Relaxed structures from a DFT study of one Mo atom on free-standing monolayer 1H-NbS2 with one S vacancy in the upper face

They can include metastable forms and reference structures, such as a clean host or a free molecule. Learned potentials proposed many of the starting structures, and made any amorphous part.

A slab (MoNb16S31, net moment 2 μB), relaxed in rev-vdW-DF2:
48
Lattice="13.3287 0 0 -6.6643 11.543 0 0 0 17" pbc="T T F"
S 13.298 0.046 6.716
S -4.875 8.599 6.86
S 4.878 8.606 6.876
S 3.345 0.002 7.018
S 9.954 0.038 6.99
S 1.685 2.95 6.956
S 8.307 2.877 7.047
S 11.612 2.885 6.973
S 6.626 5.75 7.042
S 10.006 5.744 6.981
S 0.024 5.814 7.026
S -1.634 8.68 7.022
S 1.63 8.679 7.045
S 6.627 0.043 7.072
S 4.98 2.866 7.11
S 3.374 5.769 7.06
Nb 6.714 9.633 8.16
Nb 1.565 0.912 8.41
Nb 11.723 0.942 8.458
Nb -0.01 3.816 8.51
Nb 8.336 6.698 8.521
Nb 3.381 9.656 8.525
Nb 8.3 0.97 8.633
Nb 3.298 3.852 8.627
Nb 9.974 3.87 8.586
Nb -1.695 6.731 8.567
Nb 1.71 6.752 8.605
Nb 5.028 6.814 8.604
Nb -3.302 9.596 8.557
Nb -0.012 9.656 8.623
Nb 4.973 0.943 8.666
Nb 6.694 3.831 8.653
S 10.094 0.027 10.088
S 1.579 2.775 10.086
S 11.694 2.798 10.073
S 0.008 5.756 10.105
S 6.677 5.813 10.145
S 9.991 5.776 10.144
S -4.971 8.625 10.122
S 1.72 8.7 10.14
S 5.22 8.963 10.068
S 6.65 0.013 10.217
S 4.965 2.887 10.195
S 8.357 2.888 10.201
S 3.385 5.805 10.179
S -1.689 8.66 10.157
S -3.575 11.491 10.224
Mo -5.938 10.747 10.284

A slab (MoNb16S31, net moment 2 μB), relaxed in rev-vdW-DF2:
48
Lattice="13.3287 0 0 -6.6643 11.543 0 0 0 17" pbc="T T F"
S -6.64 11.514 6.714
S -1.662 3.045 6.867
S 3.219 11.488 6.877
S 3.396 0.005 6.964
S 1.674 2.912 7.028
S 8.288 2.887 7.044
S -3.352 5.818 6.984
S 0.039 5.812 7.026
S 6.636 5.78 7.049
S 1.667 8.637 7.04
S 5.011 8.629 6.974
S 8.311 8.635 6.967
S -1.619 8.678 7.025
S 6.68 0.056 7.067
S 4.966 2.902 7.118
S 3.353 5.739 7.069
Nb 11.705 1.016 8.152
Nb 1.565 0.912 8.422
Nb 9.959 3.898 8.525
Nb -3.363 9.639 8.512
Nb 3.398 9.65 8.517
Nb 6.678 9.687 8.452
Nb 4.989 0.951 8.634
Nb 8.419 0.973 8.606
Nb -0.001 3.902 8.563
Nb -1.679 6.726 8.569
Nb 1.7 6.723 8.623
Nb 4.981 6.741 8.632
Nb 8.334 6.722 8.585
Nb 0.043 9.655 8.606
Nb 3.296 3.869 8.672
Nb 6.666 3.908 8.655
S 3.196 -0.001 10.089
S 10.374 0.06 10.058
S 8.371 2.898 10.148
S -1.69 2.956 10.124
S -3.334 5.794 10.145
S -1.676 8.696 10.108
S 1.735 8.71 10.141
S 5.073 8.758 10.094
S 8.272 8.752 10.073
S 6.722 0.051 10.179
S 1.499 2.721 10.228
S 4.979 2.882 10.197
S -0.005 5.779 10.157
S 3.34 5.782 10.223
S 6.668 5.82 10.2
Mo -0.338 1.06 10.286

A slab (MoNb16S31, net moment 2 μB), relaxed in rev-vdW-DF2:
48
Lattice="13.3287 0 0 -6.6643 11.543 0 0 0 17" pbc="T T F"
Mo -0.012 1.608 6.604
S -1.758 3.045 6.978
S 1.744 3.038 6.972
S 3.306 0.016 7.092
S 10.022 0.018 7.094
S -0.001 5.837 7.112
S 6.662 5.763 7.15
S 6.664 0.042 7.17
S 5.027 2.89 7.179
S 8.298 2.889 7.178
S 3.366 5.794 7.172
S 9.96 5.794 7.175
S 5.006 8.6 7.19
S 8.323 8.598 7.194
S -1.69 8.674 7.173
S 1.689 8.677 7.176
S 6.661 11.334 7.916
Nb -0.005 3.944 8.639
Nb 4.949 0.961 8.723
Nb 8.374 0.959 8.725
Nb 1.833 1.163 8.694
Nb 11.493 1.165 8.702
Nb 3.372 3.866 8.729
Nb 6.665 3.908 8.749
Nb 9.947 3.871 8.733
Nb -1.673 6.711 8.724
Nb 1.673 6.708 8.725
Nb -0.006 9.644 8.712
Nb -3.351 9.651 8.725
Nb 3.354 9.651 8.723
Nb 5.041 6.681 8.77
Nb 8.279 6.675 8.772
Nb 6.663 9.255 8.888
S 6.663 0.034 10.268
S -1.646 2.944 10.272
S 1.639 2.941 10.268
S 4.99 2.879 10.289
S 8.334 2.877 10.294
S -3.328 5.764 10.306
S -0.002 5.766 10.277
S 3.326 5.762 10.304
S -1.663 8.666 10.268
S 1.662 8.669 10.263
S -3.405 11.533 10.3
S 3.403 11.532 10.301
S 6.661 5.741 10.378
S -4.914 8.616 10.394
S 4.913 8.616 10.396

A slab (MoNb16S31, net moment 2 μB), relaxed in rev-vdW-DF2:
48
Lattice="13.3287 0 0 -6.6643 11.543 0 0 0 17" pbc="T T F"
S 1.684 3.228 6.692
S -3.187 11.352 6.823
S -1.714 3.019 6.893
S 3.223 11.435 6.929
S 5.079 2.898 7.01
S -0.037 5.838 7.032
S 8.337 2.921 7.081
S 6.692 5.773 7.118
S 9.952 5.765 7.144
S 3.392 5.866 7.057
S -1.689 8.613 7.078
S 5.02 8.63 7.112
S 8.314 8.591 7.123
S 1.637 8.661 7.062
S -0.02 11.54 7.063
S 6.706 11.468 7.623
Nb 2.022 1.303 7.952
Nb 11.437 1.143 8.309
Nb 0.002 3.885 8.504
Nb 3.412 3.889 8.517
Nb 4.938 0.998 8.566
Nb 8.312 0.977 8.589
Nb 1.656 6.723 8.612
Nb -3.338 9.589 8.625
Nb -0.044 9.599 8.627
Nb 3.307 9.599 8.613
Nb 10 3.817 8.659
Nb 6.671 3.85 8.671
Nb -1.674 6.703 8.669
Nb 5.041 6.711 8.696
Nb 8.313 6.693 8.745
Nb 6.675 9.381 8.779
Mo 0.334 0.991 9.86
S 2.953 0.065 10.006
S 1.688 2.906 10.006
S 6.604 0.011 10.145
S 10.063 0.013 10.09
S -1.436 2.673 10.214
S 8.355 2.846 10.208
S 4.963 2.861 10.157
S 0.014 5.703 10.165
S 3.312 5.748 10.171
S -1.705 8.667 10.214
S 1.645 8.657 10.185
S 6.658 5.727 10.284
S 10.028 5.705 10.252
S -4.961 8.652 10.308
S 4.936 8.678 10.28

A slab (MoNb16S31, net moment 2 μB), relaxed in rev-vdW-DF2:
48
Lattice="13.3287 0 0 -6.6643 11.543 0 0 0 17" pbc="T T F"
S 8.372 3.288 6.572
S -3.214 11.347 6.636
S -0.15 11.282 6.576
S 1.622 3.179 6.661
S 5 2.992 6.791
S -3.314 5.903 6.936
S -1.668 8.584 6.934
S -0.028 5.851 6.953
S 3.335 5.865 6.971
S 6.646 5.919 6.965
S 1.813 8.679 7.119
S 8.198 8.72 7.122
S 5.002 8.734 7.258
S -6.617 11.466 7.303
S 3.217 11.461 7.37
S 11.629 2.288 7.529
Nb 7.929 1.267 7.638
Nb 1.97 1.21 7.855
Nb 4.997 0.996 8.242
Nb 3.33 3.866 8.416
Nb 6.669 3.914 8.395
Nb -0.064 4.022 8.51
Nb 10.043 4.062 8.458
Nb -3.294 9.608 8.47
Nb -0.022 9.585 8.453
Nb -1.665 6.734 8.583
Nb 1.672 6.699 8.592
Nb 4.971 6.676 8.638
Nb 8.317 6.739 8.582
Nb 3.392 9.528 8.93
Nb 6.602 9.631 8.922
Mo -0.352 1.195 9.267
Nb 10.207 1.183 9.36
S 6.827 0.104 9.709
S 3.302 0.094 9.796
S 8.372 2.705 9.754
S 1.492 2.63 9.888
S 4.989 2.84 9.9
S 3.272 5.63 10.124
S 6.702 5.665 10.113
S 9.966 5.771 10.144
S -1.654 8.727 10.087
S 0.006 5.77 10.156
S -4.934 8.711 10.208
S 1.592 8.672 10.22
S -1.695 3.033 10.325
S 5.007 8.266 10.399
S 5.017 11.095 10.428

A slab (MoNb16S31, net moment 2 μB), relaxed in rev-vdW-DF2:
48
Lattice="13.3287 0 0 -6.6643 11.543 0 0 0 17" pbc="T T F"
S -1.632 3.17 6.249
S 8.325 3.191 6.173
S -0.139 11.416 6.279
S 3.333 0.03 6.429
S 1.758 3.009 6.393
S 5 2.954 6.43
S -3.309 5.888 6.466
S 0.101 5.879 6.528
S 6.651 5.858 6.514
S 8.341 8.628 6.534
S -1.645 8.663 6.512
S 3.387 5.857 6.586
S 1.837 8.74 6.757
S 4.94 8.681 6.764
S 6.732 11.315 7.032
S 3.371 11.496 7.198
Nb 8.045 1.259 7.446
Mo 11.905 1.386 7.61
Nb 1.771 1.159 7.941
Nb 10.034 3.933 7.913
Nb 5 1.038 7.964
Nb 0.083 3.895 8.004
Nb 6.656 3.92 7.993
Nb 3.383 3.871 8.068
Nb -1.624 6.732 8.078
Nb 8.344 6.706 8.108
Nb -0.013 9.62 8.078
Nb -3.324 9.662 8.059
Nb 1.724 6.707 8.189
Nb 5.061 6.696 8.2
Nb 6.76 9.288 8.254
Nb 3.418 9.523 8.622
S 6.823 0.098 9.405
Nb 9.985 1.032 9.447
S 8.379 2.836 9.454
S 11.715 2.781 9.535
S 3.317 0.076 9.559
S 1.69 2.911 9.618
S 5.053 2.879 9.583
S -3.28 5.695 9.602
S -1.653 8.685 9.634
S 0.002 5.736 9.66
S 3.374 5.721 9.723
S 6.749 5.678 9.69
S -4.832 8.615 9.755
S 1.523 8.601 9.819
S 5.205 8.469 9.94
S 3.531 10.78 10.827

A slab (MoNb16S31, net moment 2 μB), relaxed in rev-vdW-DF2:
48
Lattice="13.3287 0 0 -6.6643 11.543 0 0 0 17" pbc="T T F"
S 8.369 3.224 6.11
S -0.178 11.37 6.3
S -1.499 2.884 6.426
S 4.974 2.936 6.426
S -3.265 5.855 6.478
S 6.652 5.922 6.479
S 3.291 0.013 6.578
S 1.708 2.923 6.578
S 0.076 5.772 6.612
S 3.347 5.838 6.604
S -1.657 8.638 6.595
S -5.02 8.782 6.62
S 1.797 8.711 6.783
S 4.965 8.783 6.762
S 3.31 11.505 7.176
Nb 7.985 1.303 7.352
Mo 11.891 1.109 7.944
Nb 10.099 3.867 7.905
Nb 6.636 3.958 7.932
Nb 5.043 1.06 8.022
Nb 3.416 3.862 8.115
Nb -1.633 6.689 8.137
Nb 8.374 6.737 8.067
Nb -0.012 9.601 8.149
Nb 1.895 1.137 8.232
Nb 0.033 3.816 8.156
Nb 1.705 6.683 8.237
Nb 5.028 6.759 8.163
Nb -3.305 9.649 8.184
Nb 6.699 9.477 8.315
Nb 3.397 9.544 8.601
S 0.123 0.053 9.35
S 6.97 0.116 9.412
S 8.344 2.888 9.364
Nb 9.793 0.959 9.498
S 5.12 2.925 9.609
S 6.747 5.724 9.621
S 10.003 5.66 9.598
S 3.522 0.05 9.727
S 11.579 2.74 9.669
S -0.005 5.711 9.738
S 3.402 5.742 9.731
S -1.622 8.631 9.718
S 1.777 2.982 9.768
S -4.882 8.584 9.765
S 5.203 8.478 9.924
S 1.544 8.576 9.852
S 3.426 10.728 10.89

A slab (MoNb16S31, net moment 2 μB), relaxed in rev-vdW-DF2:
48
Lattice="13.3287 0 0 -6.6643 11.543 0 0 0 17" pbc="T T F"
S 3.302 5.707 6.749
S 6.665 5.725 6.719
S -4.938 8.673 6.715
S 4.958 8.657 6.688
S 1.428 2.67 6.782
S 4.973 2.849 6.798
S 8.365 2.86 6.841
S -3.314 5.745 6.832
S -0.017 5.701 6.836
S -1.648 8.653 6.813
S 1.707 8.668 6.792
S 3.269 0.013 6.907
S 6.729 0.009 6.859
S 10.371 0.069 6.997
S 11.631 2.909 6.997
Mo -0.349 0.991 7.142
Nb 6.657 9.383 8.214
Nb 3.311 3.812 8.336
Nb 6.667 3.846 8.332
Nb 1.671 6.701 8.33
Nb 5.016 6.701 8.256
Nb 8.284 6.712 8.304
Nb 5.009 0.975 8.414
Nb 8.38 1.004 8.439
Nb -1.658 6.718 8.39
Nb -3.306 9.596 8.384
Nb 0.031 9.595 8.373
Nb 3.343 9.594 8.377
Nb -0.007 3.882 8.496
Nb 9.911 3.894 8.488
Nb 1.884 1.138 8.683
Nb 11.299 1.306 9.053
S 6.613 11.468 9.379
S 4.987 2.925 9.911
S 3.373 5.765 9.851
S 6.629 5.773 9.882
S 9.932 5.867 9.948
S 1.689 8.614 9.918
S 5.014 8.598 9.878
S 8.302 8.629 9.886
S -1.643 8.658 9.939
S 0.019 11.535 9.938
S 8.248 2.899 10
S 0.035 5.837 9.968
S 1.71 3.012 10.107
S -3.233 11.431 10.069
S 3.177 11.355 10.179
S -1.687 3.23 10.312

A slab (MoNb16S31, net moment 2 μB), relaxed in rev-vdW-DF2:
48
Lattice="13.3287 0 0 -6.6643 11.543 0 0 0 17" pbc="T T F"
S 4.341 9.154 6.114
S 9.929 0.27 7.077
S 3.466 0.046 7.24
S -1.68 3.029 7.231
S 1.533 8.597 7.152
S 6.665 0.071 7.271
S 1.802 3.021 7.274
S 0.001 5.824 7.29
S -1.72 8.688 7.267
S 8.169 8.661 7.335
S 5.088 2.972 7.393
S 8.326 2.988 7.379
S 9.906 5.841 7.403
Nb 5.735 8.013 7.503
S 6.672 5.79 7.629
S 3.574 5.977 7.585
S 0.098 0.073 7.67
Nb 3.297 9.716 8.403
Nb 11.547 1.076 8.676
Nb 8.353 0.987 8.838
Nb 1.926 1.072 8.772
Nb 0.038 3.85 8.817
Nb -0.024 9.677 8.772
Nb 5.056 1.032 8.889
Nb 10.013 3.893 8.931
Nb 1.647 6.742 8.858
Nb -1.681 6.785 8.867
Nb -3.343 9.665 8.853
Nb 3.433 3.846 8.978
Nb 6.735 3.775 9.068
Nb 8.401 6.815 9.094
Mo 6.919 9.736 9.072
Nb 5.119 6.273 9.639
S 4.955 8.664 9.82
S 1.782 8.75 10.225
S 3.412 11.464 10.231
S 3.385 0.02 10.423
S -1.576 2.809 10.378
S 1.654 2.846 10.425
S -0.01 5.787 10.405
S -1.625 8.724 10.394
S 0.06 11.524 10.403
S 8.45 2.809 10.519
S -3.226 5.79 10.524
S 5.025 2.842 10.575
S -4.905 8.794 10.589
S 3.1 5.703 10.705
S 6.973 5.648 10.886

A slab (MoNb16S31, net moment 2 μB), relaxed in rev-vdW-DF2:
48
Lattice="13.3287 0 0 -6.6643 11.543 0 0 0 17" pbc="T T F"
S 4.304 9.267 6.112
S 8.03 8.219 6.734
S 9.899 0.314 7.233
Nb 5.68 7.857 7.244
S 1.479 8.61 7.338
S -1.666 3.066 7.403
S 6.564 0.034 7.531
S 1.781 2.922 7.547
S 8.292 2.938 7.503
S -3.251 5.831 7.492
S 0.05 5.811 7.482
S 4.987 2.873 7.588
S 6.64 5.643 7.646
S 3.59 5.995 7.624
S -1.743 8.739 7.708
S -3.597 11.196 7.673
S -0.019 0.065 7.955
Nb 3.279 9.768 8.435
Mo 7.665 9.613 8.52
Nb 11.49 1.218 8.918
Nb 8.3 0.985 9.021
Nb 1.706 6.748 9.032
Nb 8.406 6.768 8.99
Nb 4.971 0.973 9.149
Nb 0.043 3.897 9.06
Nb 9.985 3.921 9.053
Nb -1.584 6.757 9.109
Nb 0.053 9.672 9.107
Nb 1.759 1.154 9.176
Nb 6.717 3.772 9.177
Nb 3.408 3.872 9.166
S 5.417 8.889 9.446
Nb 5.142 6.438 9.574
Nb -3.121 9.722 9.581
S 1.989 8.765 10.39
S 3.456 11.46 10.366
S -1.647 2.928 10.61
S -3.276 5.828 10.614
S 0.089 5.8 10.646
S -4.989 8.661 10.623
S 6.722 0.037 10.654
S 8.418 2.841 10.666
S 5.02 2.882 10.733
S 1.678 2.977 10.729
S 6.957 5.703 10.84
S 3.242 5.815 10.808
S -1.413 8.574 10.845
S 3.348 0.164 10.888

A slab (MoNb16S31, net moment 2 μB), relaxed in rev-vdW-DF2:
48
Lattice="13.3287 0 0 -6.6643 11.543 0 0 0 17" pbc="T T F"
Mo -5.273 10.742 6.604
S 3.508 0.002 6.981
S 8.415 8.506 6.98
S 1.657 2.862 7.096
S -1.619 8.63 7.114
S 5.013 8.676 7.096
S 6.694 0.026 7.178
S 9.942 0.04 7.195
S 5.012 2.914 7.177
S 8.315 2.895 7.154
S 11.6 2.913 7.195
S -0.008 5.746 7.178
S 6.647 5.746 7.177
S 9.989 5.733 7.178
S 3.359 5.755 7.172
S 1.683 8.676 7.178
S 13.145 0.106 7.913
Nb -3.259 9.577 8.646
Nb 1.918 1.01 8.698
Nb 5.03 0.993 8.735
Nb 0.014 3.814 8.725
Nb 3.303 3.812 8.723
Nb -1.703 6.747 8.726
Nb 1.676 6.727 8.714
Nb 8.32 6.69 8.735
Nb 5.014 6.776 8.723
Nb 6.748 9.377 8.696
Nb -0.031 9.644 8.726
Nb 3.367 9.623 8.725
Nb 8.302 1.044 8.774
Nb 6.693 3.832 8.751
Nb 9.912 3.831 8.774
Nb 11.344 1.146 8.887
S 6.646 0.005 10.308
S 1.617 2.837 10.3
S 4.982 2.89 10.297
S -0.002 5.772 10.265
S 3.354 5.759 10.267
S 6.653 5.784 10.297
S 9.983 5.785 10.307
S -4.947 8.653 10.272
S -1.677 8.663 10.282
S 1.664 8.657 10.266
S 5.016 8.724 10.299
S -3.302 11.5 10.273
S 8.295 2.907 10.38
S -1.668 2.983 10.396
S 3.247 11.496 10.396

A slab (MoNb16S31, net moment 2 μB), relaxed in rev-vdW-DF2:
48
Lattice="13.3287 0 0 -6.6643 11.543 0 0 0 17" pbc="T T F"
Mo 5.279 10.766 6.605
S 9.825 0.016 6.978
S 4.92 8.529 6.972
S -1.656 2.872 7.093
S 5.018 2.909 7.148
S 1.623 8.643 7.111
S -5.011 8.688 7.09
S 6.639 0.037 7.174
S 3.393 0.054 7.193
S 1.733 2.925 7.189
S 8.325 2.929 7.177
S 3.342 5.748 7.172
S 0.008 5.759 7.175
S 6.688 5.76 7.178
S 9.973 5.768 7.168
S -1.679 8.686 7.172
S 0.192 0.124 7.918
Nb 3.26 9.592 8.639
Nb 8.298 1.01 8.732
Nb 11.414 1.025 8.701
Nb -0.005 3.829 8.723
Nb 6.625 3.833 8.748
Nb 10.035 3.828 8.723
Nb -1.676 6.742 8.711
Nb 5.015 6.706 8.729
Nb 1.705 6.756 8.724
Nb 8.32 6.793 8.721
Nb 6.589 9.391 8.693
Nb -3.356 9.637 8.723
Nb 0.03 9.654 8.723
Nb 5.036 1.053 8.771
Nb 3.412 3.854 8.769
Nb 1.994 1.164 8.886
S 6.686 0.017 10.305
S -1.609 2.848 10.3
S 8.354 2.904 10.293
S 0.001 5.786 10.262
S 3.35 5.799 10.304
S 6.68 5.799 10.289
S 9.98 5.773 10.267
S -5.011 8.742 10.299
S -1.659 8.667 10.266
S 1.683 8.678 10.276
S 4.951 8.67 10.267
S 3.304 11.514 10.272
S 5.036 2.921 10.378
S 1.673 2.998 10.395
S -3.241 11.508 10.392

A slab (MoNb16S31, net moment 2 μB), relaxed in rev-vdW-DF2:
48
Lattice="13.3287 0 0 -6.6643 11.543 0 0 0 17" pbc="T T F"
S -3.295 5.706 6.75
S 6.663 5.728 6.717
S -4.955 8.652 6.691
S 4.938 8.677 6.721
S -1.431 2.674 6.787
S 8.359 2.846 6.794
S 4.969 2.862 6.845
S 0.018 5.705 6.837
S 3.316 5.749 6.831
S -1.7 8.668 6.788
S 1.649 8.658 6.82
S 6.61 0.012 6.857
S 10.067 0.013 6.911
S 2.959 0.068 6.995
S 1.692 2.908 6.995
Mo 0.338 0.992 7.141
Nb 6.679 9.381 8.218
Nb 10.004 3.82 8.343
Nb 6.677 3.853 8.331
Nb -1.671 6.704 8.334
Nb 5.046 6.711 8.305
Nb 8.318 6.693 8.256
Nb 4.942 0.998 8.435
Nb 8.317 0.978 8.414
Nb 1.661 6.723 8.391
Nb -3.334 9.592 8.375
Nb -0.041 9.6 8.376
Nb 3.313 9.601 8.39
Nb 0.006 3.887 8.496
Nb 3.416 3.89 8.484
Nb 11.443 1.145 8.692
Nb 2.025 1.304 9.048
S -6.619 11.467 9.376
S 8.341 2.922 9.922
S 6.697 5.775 9.884
S 9.956 5.767 9.859
S 3.396 5.867 9.946
S -1.685 8.614 9.925
S 5.026 8.631 9.888
S 8.318 8.593 9.877
S 1.642 8.662 9.939
S -0.015 11.542 9.939
S 5.085 2.899 9.991
S -0.033 5.839 9.971
S -1.71 3.02 10.107
S 3.229 11.437 10.073
S -3.183 11.353 10.178
S 1.689 3.228 10.309
